Relaxed structures from a DFT study of Zn on Hf's site near the interface of amorphous HfO2 on amorphous InGaZn4O7

They can include metastable forms and reference structures, such as a clean host or a free molecule. Learned potentials proposed many of the starting structures, and made any amorphous part.

A periodic cell (Ga11Hf39In11O157Zn45, charge +3, net moment 1 μB), relaxed in r2SCAN:
263
Lattice="11 0 0 0 11 0 0 0 26.5684" pbc="T T T"
O 4.455 8.664 0.221
O 10.978 7.206 0.637
O 2.949 6.557 0.678
In 1.387 2.579 0.86
O 6.574 8.886 0.924
O 9.604 9.535 0.93
Zn 0.071 10.822 1.035
Zn 7.326 7.085 1.162
O 6.131 5.568 1.347
O 1.853 10.013 1.301
O 5.196 0.028 1.499
Zn 5.882 1.845 1.474
O 1.296 4.537 1.496
Zn 2.778 8.377 1.508
In 7.866 10.507 1.642
Zn 3.304 0.116 2.044
O 10.793 1.596 2.016
Zn 4.38 6.023 2.015
Zn 10.134 7.957 2.236
O 7.725 1.465 2.335
O 2.579 1.875 2.453
O 5.308 3.302 2.543
Zn 5.387 9.202 2.632
O 8.843 4.144 2.685
Zn 6.87 4.378 2.734
Ga 9.241 2.379 2.788
O 8.379 7.292 2.805
O 4.151 7.797 2.904
Zn 1.42 5.199 3.255
O 3.41 5.417 3.641
O 6.997 9.957 3.575
Zn 0.937 1.854 3.699
In 3.67 3.227 3.746
O 0.063 6.518 3.686
O 10.238 9.19 3.925
O 3.993 10.552 3.911
In 8.999 5.728 4.14
Zn 5.762 0.297 4.375
O 1.663 3.529 4.445
O 9.919 1.886 4.514
Zn 8.186 8.733 4.511
O 7.042 4.901 4.635
O 2.15 8.371 4.566
Ga 3.559 7.033 4.655
Zn 10.135 10.959 4.716
Ga 0.372 7.967 4.793
O 4.996 2.083 5.01
O 1.277 0.322 5.053
Ga 2.738 10.049 5.113
Zn 6.336 3.381 5.499
O 8.239 7.211 5.687
O 5.019 7.397 5.718
Zn 1.003 4.702 5.922
O 10.008 4.969 5.874
Zn 9.536 3.077 6.11
Zn 6.491 6.164 6.115
O 8.856 10.386 6.07
O 2.357 6.107 6.257
O 5.989 10.87 6.358
Ga 1.177 1.372 6.607
O 0.065 7.938 6.594
O 7.74 2.434 6.726
Zn 5.349 9.004 6.737
Zn 4.662 1.33 6.762
O 3.305 9.549 6.833
Ga 7.673 0.52 6.912
O 0.434 3.001 6.922
O 5.328 4.51 6.893
In 9.435 6.574 7.335
Zn 10.159 9.573 7.341
O 2.84 1.174 7.382
Zn 3.684 5.301 7.472
Zn 1.948 7.65 7.559
O 0.113 0.282 7.663
O 7.6 5.544 7.996
O 6.339 8.356 8.35
In 6.575 3.67 8.428
Ga 2.658 10.48 8.409
O 5.218 2.035 8.506
O 7.711 0.279 8.722
Zn 0.623 3.887 8.71
O 10.699 5.591 8.718
O 9.39 8.4 8.739
O 3.484 6.903 8.829
O 1.493 9.091 8.835
O 2.589 4.156 8.894
Zn 3.312 2.37 9.189
Ga 0.226 0.923 9.394
Zn 4.615 8.371 9.42
Zn 5.765 0.539 9.569
In 6.715 6.486 9.633
O 4.194 10.271 9.553
O 2.031 0.79 9.8
O 10.624 2.584 9.766
In 7.711 9.357 9.784
O 5.345 4.902 10.068
In 10.945 8.932 10.264
Zn 8.283 1.354 10.405
O 7.356 3.109 10.411
In 3.295 5.529 10.43
O 10.124 10.872 10.37
Ga 10.286 5.919 10.451
O 8.433 6.128 10.873
O 6 8.048 10.867
O 4.053 2.09 11.063
O 0.535 7.118 11.071
O 6.901 10.994 11.057
Zn 5.57 3.347 11.372
In 3.307 10.977 11.439
O 8.947 8.879 11.485
Zn 8.426 4.261 11.596
Zn 10.741 2.599 11.717
O 10.429 4.532 11.68
O 1.623 9.769 11.926
O 2.295 4.609 12.069
O 3.729 6.882 12.114
Zn 2.058 7.914 12.161
Zn 9.471 10.613 12.242
O 9.086 1.566 12.29
Zn 2.669 2.7 12.293
Zn 8.35 7.391 12.525
Ga 5.158 7.98 12.595
O 4.717 9.836 12.639
O 1.016 1.766 12.875
Zn 6.477 10.786 12.906
Zn 0.555 5.402 13.051
O 5.152 4.013 13.211
O 6.593 7.065 13.385
O 3.641 0.88 13.478
O 8.21 4.096 13.526
Zn 3.496 5.125 13.572
Zn 1.123 10.736 13.665
O 6.569 1.622 13.763
O 1.425 7.044 13.771
Ga 8.312 2.276 13.858
Zn 6.547 5.126 13.875
O 9.583 6.635 13.854
O 10.246 9.932 13.884
O 2.936 3.001 14.312
Zn 10.783 8.078 14.292
O 7.223 9.637 14.274
O 10.937 4.201 14.581
Hf 4.852 2.24 14.661
O 4.557 8.132 14.668
Zn 4.157 10.184 14.651
Hf 1.022 2.516 14.899
O 2.291 9.618 14.893
O 9.434 1.574 15.168
Hf 9.335 5.227 15.315
O 3.109 5.619 15.439
Hf 2.614 7.604 15.411
Hf 8.807 10.352 15.369
O 1.01 0.674 15.508
O 7.317 5.881 15.539
Hf 6.564 7.843 15.48
O 4.783 0.649 15.942
O 5.043 3.637 16.111
O 0.663 7.949 16.115
O 8.496 8.37 16.077
O 8.217 3.766 16.214
O 7.577 0.512 16.5
O 1.757 3.14 16.68
O 10.268 10.007 16.714
Hf 1.343 10.139 16.841
O 5.907 9.179 16.94
O 5.586 6.666 16.985
Hf 3.343 4.387 17.061
O 9.885 6.026 17.091
Hf 8.748 2.091 17.233
O 2.958 8.603 17.189
Hf 6.654 4.798 17.345
Hf 10.046 8.025 17.401
Hf 5.87 0.125 17.633
O 1.872 0.577 18.074
O 10.272 3.485 18.068
O 3.27 6.171 18.214
Hf 4.634 7.99 18.168
O 10.118 1.014 18.347
O 7.205 2.865 18.281
Hf 0.921 2.248 18.521
O 4.877 4.44 18.5
O 0.521 8.996 18.634
O 7.752 5.774 18.698
O 8.822 8.647 18.946
O 4.755 9.941 18.938
O 7.469 0.279 18.991
O 2.437 3.647 19.004
O 5.082 1.55 19.189
Hf 9.592 5.025 19.222
O 0.341 6.382 19.494
Hf 9.313 10.621 19.625
O 5.706 7.452 19.849
Zn 2.184 5.766 19.93
Hf 4.14 3.275 20.114
Hf 7.164 2.007 20.255
O 8.608 3.567 20.357
Hf 7.702 7.722 20.357
O 0.591 2.029 20.544
Hf 1.18 8.781 20.469
Hf 4.364 0.012 20.554
O 2.873 7.656 20.592
O 2.406 10.374 20.62
O 8.902 1.11 20.901
O 10.779 4.655 20.903
O 8.93 6.386 21.001
O 10.883 10.355 21.026
O 5.912 3.429 21.112
O 3.343 1.712 21.197
O 3.547 4.979 21.195
O 8.358 9.533 21.315
O 6.159 0.553 21.434
Hf 9.939 2.723 21.636
Hf 4.688 7.428 21.675
Hf 1.571 0.782 21.865
O 4.723 9.483 21.897
O 10.964 7.976 22.09
O 6.722 8.028 22.201
O 1.338 5.944 22.532
Hf 10.241 5.888 22.49
O 5.795 5.917 22.647
Hf 6.617 10.067 22.71
O 7.898 2.581 22.773
Hf 9.967 9.861 22.886
O 10.825 1.144 23.004
O 1.739 3.196 22.979
Hf 6.494 4.082 22.962
O 1.511 9.749 23.034
Hf 2.874 4.72 23.105
O 10.31 3.914 23.282
O 3.56 7.26 23.37
Hf 1.518 7.717 23.544
O 4.61 3.526 23.637
O 8.281 5.446 23.567
O 8.319 10.88 23.588
O 2.423 0.96 23.793
O 8.881 8.257 23.814
Hf 7.132 7.111 24.109
O 5.741 0.64 24.244
Hf 0.53 2.511 24.521
O 6.038 8.922 24.519
O 0.003 6.769 24.64
Hf 7.761 1.482 24.664
Hf 4.019 1.932 24.804
O 10.797 9.684 24.835
Zn 9.115 4.141 24.916
O 2.529 5.665 24.942
O 7.123 3.548 25.034
Hf 1.831 10.469 25.065
O 9.508 2.179 25.198
O 5.63 6.14 25.275
O 2.295 8.487 25.302
Hf 3.93 7.142 25.47
O 2.422 2.902 25.622
Hf 9.83 8.132 25.727
O 3.676 0.099 25.808
O 0.015 4.127 25.788
O 8.155 7.058 25.967
Hf 5.551 10.274 26.016
O 0.773 0.936 26.05
O 7.315 0.325 26.32
Zn 5.918 4.465 26.306
O 5.203 2.644 26.362
Hf 1.09 5.714 26.435

A periodic cell (Ga11Hf39In11O157Zn45, charge -1, net moment 1 μB), relaxed in r2SCAN:
263
Lattice="11 0 0 0 11 0 0 0 26.5684" pbc="T T T"
O 4.392 8.669 0.199
O 2.974 6.513 0.61
O 0 7.134 0.609
In 1.436 2.554 0.911
O 6.812 8.975 0.872
O 9.729 9.5 0.889
Zn 0.149 10.803 1.128
Zn 7.385 7.12 1.154
O 6.166 5.596 1.258
Zn 5.936 1.817 1.448
O 1.272 4.529 1.469
Zn 2.839 8.371 1.471
O 1.866 9.993 1.474
In 8.001 10.522 1.592
O 5.184 10.998 1.554
Zn 4.411 6.024 1.937
O 10.849 1.587 2.055
Zn 3.331 0.068 2.184
Zn 10.192 7.934 2.222
O 7.797 1.442 2.348
O 2.631 1.868 2.489
O 5.391 3.297 2.531
Zn 5.557 9.119 2.492
O 8.905 4.139 2.649
Zn 6.926 4.41 2.66
Ga 9.289 2.376 2.812
O 8.442 7.26 2.794
O 4.242 7.802 2.864
Zn 1.476 5.193 3.228
O 3.461 5.421 3.577
O 7.064 9.932 3.557
In 3.757 3.228 3.742
O 0.117 6.517 3.661
Zn 0.993 1.847 3.755
O 10.28 9.181 3.914
O 4.006 10.578 4.015
In 9.065 5.707 4.129
Zn 5.819 0.232 4.354
O 1.727 3.541 4.428
O 9.967 1.884 4.53
O 2.2 8.36 4.534
Zn 8.232 8.712 4.496
O 7.107 4.893 4.583
Ga 3.626 7.037 4.596
Zn 10.161 10.945 4.738
Ga 0.422 7.961 4.779
O 5.07 2.055 4.991
O 1.283 0.293 5.095
Ga 2.752 10.022 5.168
Zn 6.417 3.354 5.441
O 8.311 7.195 5.677
O 5.077 7.378 5.68
Zn 1.071 4.684 5.914
O 10.078 4.959 5.872
Zn 9.591 3.065 6.127
Zn 6.563 6.147 6.078
O 8.907 10.364 6.1
O 2.413 6.103 6.193
O 6.035 10.823 6.354
O 0.129 7.937 6.587
Ga 1.211 1.334 6.657
Zn 4.705 1.287 6.726
O 7.8 2.407 6.71
Zn 5.399 8.969 6.724
O 5.42 4.509 6.824
Ga 7.704 0.489 6.939
O 0.484 2.981 6.918
O 3.296 9.455 6.878
In 9.512 6.564 7.341
O 2.889 1.096 7.396
Zn 3.76 5.282 7.361
Zn 10.209 9.558 7.382
Zn 2.029 7.667 7.523
O 0.129 0.28 7.72
O 7.7 5.507 7.959
O 6.398 8.318 8.319
O 5.298 2.008 8.434
In 6.659 3.633 8.368
Ga 2.688 10.425 8.468
O 7.753 0.265 8.75
Zn 0.69 3.875 8.703
O 2.664 4.099 8.741
O 3.538 6.881 8.74
O 10.753 5.573 8.765
O 9.434 8.376 8.767
O 1.497 9.05 8.875
Zn 3.367 2.326 9.15
Zn 4.678 8.322 9.393
Ga 0.27 0.91 9.459
In 6.798 6.44 9.588
O 4.233 10.207 9.576
Zn 5.73 0.592 9.67
O 2.071 0.736 9.838
O 10.745 2.598 9.824
In 7.726 9.345 9.793
O 5.402 4.87 9.963
In 3.335 5.466 10.285
In 10.966 8.908 10.328
Zn 8.31 1.334 10.436
O 7.446 3.108 10.38
O 10.145 10.859 10.409
Ga 10.31 5.886 10.497
O 6.08 7.984 10.83
O 4.198 1.957 10.926
O 8.458 6.106 10.906
O 6.923 10.973 11.089
O 0.52 7.098 11.17
Zn 5.632 3.295 11.25
O 8.934 8.86 11.525
In 3.363 10.894 11.495
Zn 8.406 4.262 11.682
Zn 10.831 2.639 11.775
O 10.43 4.546 11.784
O 2.409 4.43 11.86
O 3.716 6.89 11.972
O 1.619 9.751 11.991
O 9.15 1.592 12.307
Zn 2.83 2.585 12.333
Zn 2.051 7.889 12.276
Zn 9.461 10.609 12.266
Ga 5.194 7.902 12.515
Zn 8.292 7.373 12.583
O 4.729 9.69 12.642
Zn 6.45 10.686 12.93
O 1.082 1.858 12.983
O 5.152 3.859 13.037
Zn 3.583 5.172 13.204
Zn 0.348 5.535 13.202
O 3.691 0.962 13.365
O 6.508 6.96 13.425
O 8.147 4.095 13.603
Zn 1.136 10.76 13.731
O 6.652 1.508 13.781
Ga 8.348 2.267 13.879
O 9.589 6.673 13.911
O 1.413 7.033 13.899
O 10.233 9.962 13.912
Zn 6.378 4.967 14.082
O 7.218 9.527 14.285
Zn 10.809 8.138 14.423
Hf 4.882 2.153 14.538
Zn 4.064 10.173 14.645
O 2.971 3.17 14.663
O 10.896 4.256 14.708
O 4.534 8.227 14.872
Hf 1.047 2.593 14.982
O 3.582 5.753 14.961
O 2.222 9.58 14.979
O 9.433 1.607 15.228
Hf 9.261 5.279 15.414
Hf 8.777 10.312 15.396
O 1.061 0.738 15.545
Hf 6.489 7.846 15.534
O 7.259 5.916 15.627
Hf 2.631 7.488 15.61
O 5.36 3.731 15.782
O 4.778 0.671 15.946
O 0.633 7.994 16.246
O 8.485 8.366 16.168
O 8.201 3.8 16.287
O 7.57 0.514 16.504
Hf 3.381 4.405 16.459
O 10.253 10.045 16.671
O 1.705 3.236 16.827
Hf 1.342 10.23 16.894
O 5.962 9.187 17.031
O 2.448 6.037 17.144
O 5.421 6.652 17.084
O 9.783 6.053 17.191
Hf 8.705 2.111 17.26
O 2.927 8.752 17.323
Hf 6.54 4.75 17.362
Hf 10.075 8.064 17.528
Hf 5.875 0.145 17.613
O 1.885 0.724 18.115
O 10.213 3.53 18.111
O 4.628 4.256 18.168
Hf 4.599 8.089 18.235
O 7.124 2.846 18.305
O 10.104 1.074 18.353
Hf 0.889 2.362 18.593
O 0.262 9.479 18.712
O 7.621 5.708 18.769
Zn 1.738 5.697 18.94
O 4.763 10.011 18.944
O 7.476 0.345 19.017
O 4.972 1.508 19.096
O 8.76 8.71 19.051
Hf 9.489 5.097 19.219
O 0.256 6.929 19.306
O 2.226 3.814 19.387
Hf 9.348 10.685 19.596
O 3.4 6.676 19.729
Hf 4.111 3.155 19.8
O 5.798 7.654 19.877
O 3.008 8.026 20.213
Hf 7.136 2.004 20.34
O 8.556 3.583 20.377
Hf 0.948 8.717 20.364
Hf 4.256 0.004 20.547
Hf 7.702 7.775 20.491
O 0.517 1.957 20.588
O 2.304 10.284 20.628
O 10.829 4.558 20.777
O 5.738 3.475 20.917
O 9.046 6.416 20.942
O 8.902 1.123 20.956
O 3.237 1.707 21.13
O 10.783 10.312 21.113
O 6.056 0.554 21.418
O 8.19 9.52 21.46
Hf 9.938 2.783 21.622
Hf 4.579 7.442 21.576
Hf 1.515 0.721 21.875
O 4.636 9.548 21.906
O 4.553 5.461 22.083
O 10.937 8.029 22.124
Hf 10.517 5.86 22.232
O 1.591 6.127 22.262
O 6.489 7.85 22.314
O 7.509 2.551 22.653
Hf 6.441 10.077 22.771
Hf 6.271 4.109 22.855
Hf 9.784 9.972 22.938
O 10.764 1.169 23.004
O 1.513 3.419 23.012
O 7.523 5.608 23.11
O 1.624 9.819 23.097
O 9.961 4.154 23.198
Hf 2.897 4.769 23.162
O 3.567 7.608 23.376
Hf 1.518 7.818 23.537
O 8.173 10.963 23.603
O 4.481 3.445 23.681
O 2.271 1.105 23.84
O 8.785 8.347 23.907
O 5.648 0.579 24.259
Hf 7.135 7.157 24.263
Hf 0.497 2.477 24.548
O 0.013 6.753 24.551
O 5.961 8.905 24.584
Hf 7.622 1.602 24.67
O 2.51 5.767 24.826
O 10.754 9.702 24.78
Hf 3.985 1.922 24.931
O 7.181 3.697 24.956
Zn 9.092 4.156 24.99
O 9.463 2.132 25.065
O 5.516 6.104 25.099
Hf 1.798 10.489 25.076
Hf 3.936 7.307 25.432
O 2.106 8.476 25.382
O 2.367 2.978 25.663
O 10.963 4.146 25.727
Hf 9.894 8.099 25.697
O 3.615 0.064 25.823
O 8.281 6.861 25.96
O 0.757 0.938 26.094
Hf 5.536 10.248 26.115
Zn 5.908 4.445 26.243
O 7.251 0.459 26.347
O 5.17 2.606 26.36
Hf 1.116 5.686 26.391

A periodic cell (Ga11Hf39In11O157Zn45, charge +2), relaxed in r2SCAN:
263
Lattice="11 0 0 0 11 0 0 0 26.5684" pbc="T T T"
O 4.388 8.619 0.161
O 10.945 7.158 0.609
O 2.943 6.511 0.662
In 1.427 2.545 0.86
O 9.697 9.526 0.888
O 6.734 8.964 0.965
Zn 0.173 10.783 1.045
Zn 7.327 7.117 1.152
O 6.164 5.556 1.334
Zn 5.916 1.798 1.437
O 1.315 4.505 1.494
Zn 2.846 8.375 1.461
O 5.167 10.99 1.536
O 1.849 9.968 1.576
In 7.974 10.509 1.624
O 10.848 1.575 2.02
Zn 4.399 6.031 1.972
Zn 3.32 0.074 2.173
Zn 10.16 7.949 2.217
O 7.783 1.451 2.317
O 2.621 1.87 2.467
O 5.399 3.246 2.575
Zn 5.509 9.153 2.57
O 8.891 4.129 2.682
Zn 6.923 4.374 2.713
Ga 9.292 2.362 2.78
O 8.41 7.264 2.804
O 4.228 7.797 2.897
Zn 1.467 5.178 3.245
O 3.46 5.407 3.618
O 7.049 9.959 3.603
Zn 0.983 1.833 3.719
In 3.726 3.216 3.743
O 0.107 6.5 3.678
O 10.257 9.164 3.931
O 4.016 10.557 4.008
In 9.054 5.71 4.135
Zn 5.801 0.255 4.398
O 1.714 3.516 4.449
O 9.955 1.866 4.514
Zn 8.214 8.706 4.509
O 7.093 4.869 4.626
Ga 3.62 7.027 4.627
O 2.196 8.342 4.591
Zn 10.158 10.934 4.733
Ga 0.411 7.948 4.784
O 5.028 2.061 5.03
O 1.286 0.294 5.091
Ga 2.751 10.021 5.167
Zn 6.384 3.343 5.485
O 8.276 7.181 5.688
O 5.066 7.367 5.716
Zn 1.048 4.672 5.927
O 10.051 4.947 5.877
Zn 9.571 3.053 6.113
Zn 6.539 6.127 6.109
O 8.902 10.366 6.109
O 2.392 6.076 6.253
O 6.018 10.846 6.393
Ga 1.195 1.337 6.65
O 0.1 7.919 6.591
O 7.776 2.403 6.736
Zn 5.386 8.978 6.729
Zn 4.676 1.3 6.772
Ga 7.705 0.487 6.944
O 0.461 2.976 6.931
O 5.376 4.489 6.876
O 3.315 9.488 6.884
In 9.488 6.551 7.343
O 2.862 1.12 7.414
Zn 10.208 9.546 7.384
Zn 3.72 5.265 7.452
Zn 1.997 7.641 7.546
O 0.131 0.265 7.716
O 7.654 5.496 7.965
O 6.384 8.328 8.329
In 6.606 3.626 8.418
O 5.236 2.003 8.518
Ga 2.676 10.437 8.466
Zn 0.652 3.864 8.725
O 7.731 0.254 8.758
O 10.728 5.57 8.754
O 3.516 6.877 8.804
O 9.428 8.365 8.77
O 2.625 4.114 8.86
O 1.494 9.052 8.861
Zn 3.325 2.328 9.222
Zn 4.656 8.336 9.389
Ga 0.255 0.895 9.454
Zn 5.769 0.508 9.597
In 6.761 6.436 9.588
O 4.214 10.221 9.601
O 2.061 0.741 9.847
O 10.687 2.568 9.808
In 7.743 9.326 9.803
O 5.363 4.876 10.022
In 10.98 8.901 10.329
O 7.383 3.088 10.4
In 3.297 5.503 10.395
O 10.146 10.839 10.416
Zn 8.273 1.318 10.456
Ga 10.302 5.898 10.489
O 6.063 7.979 10.82
O 8.441 6.111 10.882
O 4.077 2.049 11.081
O 0.551 7.086 11.147
O 6.891 10.95 11.088
Zn 5.594 3.322 11.346
O 8.948 8.86 11.524
In 3.352 10.935 11.519
Zn 8.418 4.25 11.623
O 10.421 4.52 11.726
Zn 10.746 2.596 11.765
O 2.283 4.572 12
O 1.621 9.75 11.983
O 3.72 6.863 12.084
O 9.084 1.548 12.31
Zn 2.699 2.658 12.339
Zn 2.063 7.908 12.312
Zn 9.482 10.591 12.291
Ga 5.202 7.898 12.495
Zn 8.314 7.374 12.558
O 4.755 9.685 12.637
O 1.015 1.754 12.924
Zn 6.449 10.745 12.949
O 5.159 3.977 13.136
Zn 0.585 5.421 13.07
O 6.533 7.038 13.435
O 3.648 0.783 13.512
O 8.17 4.072 13.537
Zn 3.528 5.128 13.457
Zn 1.133 10.775 13.714
O 6.544 1.589 13.759
Ga 8.283 2.246 13.881
O 9.573 6.652 13.856
O 1.419 7.031 13.902
O 10.247 9.935 13.946
Zn 6.474 5.067 13.961
O 2.934 3.102 14.315
O 7.207 9.589 14.31
Zn 10.784 8.078 14.369
Hf 4.804 2.202 14.645
O 10.936 4.205 14.582
Zn 4.076 10.141 14.584
Hf 1.093 2.597 14.929
O 4.477 8.214 14.879
O 2.219 9.58 14.902
O 9.404 1.545 15.184
Hf 9.291 5.216 15.279
O 3.254 5.652 15.256
Hf 8.783 10.306 15.418
O 1.054 0.727 15.529
O 7.28 5.876 15.562
Hf 6.561 7.851 15.555
Hf 2.597 7.549 15.657
O 4.752 0.665 15.973
O 5.107 3.696 16.019
O 8.516 8.339 16.137
O 8.201 3.741 16.196
O 0.638 8.019 16.219
O 7.527 0.523 16.463
O 1.799 3.268 16.714
O 10.221 10.044 16.807
Hf 1.349 10.266 16.944
Hf 3.395 4.552 16.969
O 9.825 5.984 17.031
O 5.534 6.67 17.033
O 5.929 9.173 17.025
Hf 8.706 2.076 17.21
O 2.966 8.975 17.229
Hf 6.626 4.785 17.356
Hf 5.845 0.142 17.638
O 2.925 6.454 17.629
Hf 10.132 7.944 17.569
O 1.908 0.775 18.101
O 10.228 3.511 18.127
Hf 4.535 8.047 18.172
O 10.178 1.06 18.295
O 7.195 2.899 18.272
O 4.853 4.427 18.451
Hf 0.948 2.43 18.56
O 7.734 5.837 18.709
O 0.448 9.302 18.72
O 7.526 0.339 18.924
O 8.772 8.699 18.948
O 4.779 9.97 18.987
O 2.323 3.99 19.072
O 5.104 1.571 19.189
Hf 9.579 5.136 19.241
O 0.058 6.727 19.196
Zn 1.915 6.005 19.369
Hf 9.369 10.622 19.563
O 5.655 7.446 19.811
Hf 4.12 3.451 20.086
Hf 7.125 2.017 20.217
O 8.532 3.6 20.348
O 2.859 7.624 20.309
Hf 7.644 7.742 20.315
Hf 4.337 0.084 20.542
O 0.539 2.082 20.536
Hf 1.164 8.812 20.476
O 2.383 10.416 20.597
O 8.912 1.15 20.822
O 10.668 4.631 20.953
O 8.872 6.425 21.013
O 3.266 1.817 21.074
O 5.878 3.433 21.11
O 10.854 10.388 21.059
O 3.689 5.104 21.267
O 8.3 9.568 21.301
O 6.135 0.579 21.439
Hf 9.885 2.78 21.634
Hf 4.627 7.351 21.607
Hf 1.54 0.842 21.819
O 4.685 9.468 21.83
O 10.922 7.994 22.083
O 6.667 8.011 22.169
Hf 10.2 5.907 22.473
O 1.305 5.958 22.478
O 5.818 5.917 22.644
Hf 6.537 10.052 22.687
O 7.894 2.585 22.756
O 1.662 3.208 22.95
Hf 9.877 9.88 22.852
O 10.812 1.14 23.012
Hf 6.454 4.064 22.958
O 1.606 9.704 22.964
Hf 2.827 4.747 23.067
O 10.293 3.914 23.337
O 3.515 7.282 23.32
O 8.266 5.442 23.545
Hf 1.459 7.707 23.545
O 4.569 3.527 23.643
O 8.254 10.884 23.583
O 2.461 0.981 23.711
O 8.821 8.262 23.802
Hf 7.09 7.109 24.1
O 5.706 0.641 24.245
Hf 0.495 2.499 24.532
O 6.009 8.911 24.511
O 10.935 6.729 24.61
Hf 7.7 1.463 24.686
O 10.801 9.637 24.73
Hf 4.036 1.921 24.836
Zn 9.063 4.113 24.899
O 2.466 5.682 24.896
Hf 1.843 10.459 24.939
O 7.119 3.55 25.014
O 9.476 2.157 25.202
O 5.59 6.127 25.262
O 2.191 8.473 25.3
Hf 3.895 7.171 25.456
O 2.374 2.887 25.594
Hf 9.818 8.118 25.694
O 3.64 0.059 25.786
O 10.977 4.095 25.822
O 8.135 7.046 25.949
O 0.79 0.873 26.019
Hf 5.514 10.19 26.076
O 7.261 0.362 26.343
Zn 5.885 4.446 26.283
O 5.138 2.638 26.396
Hf 1.071 5.677 26.429
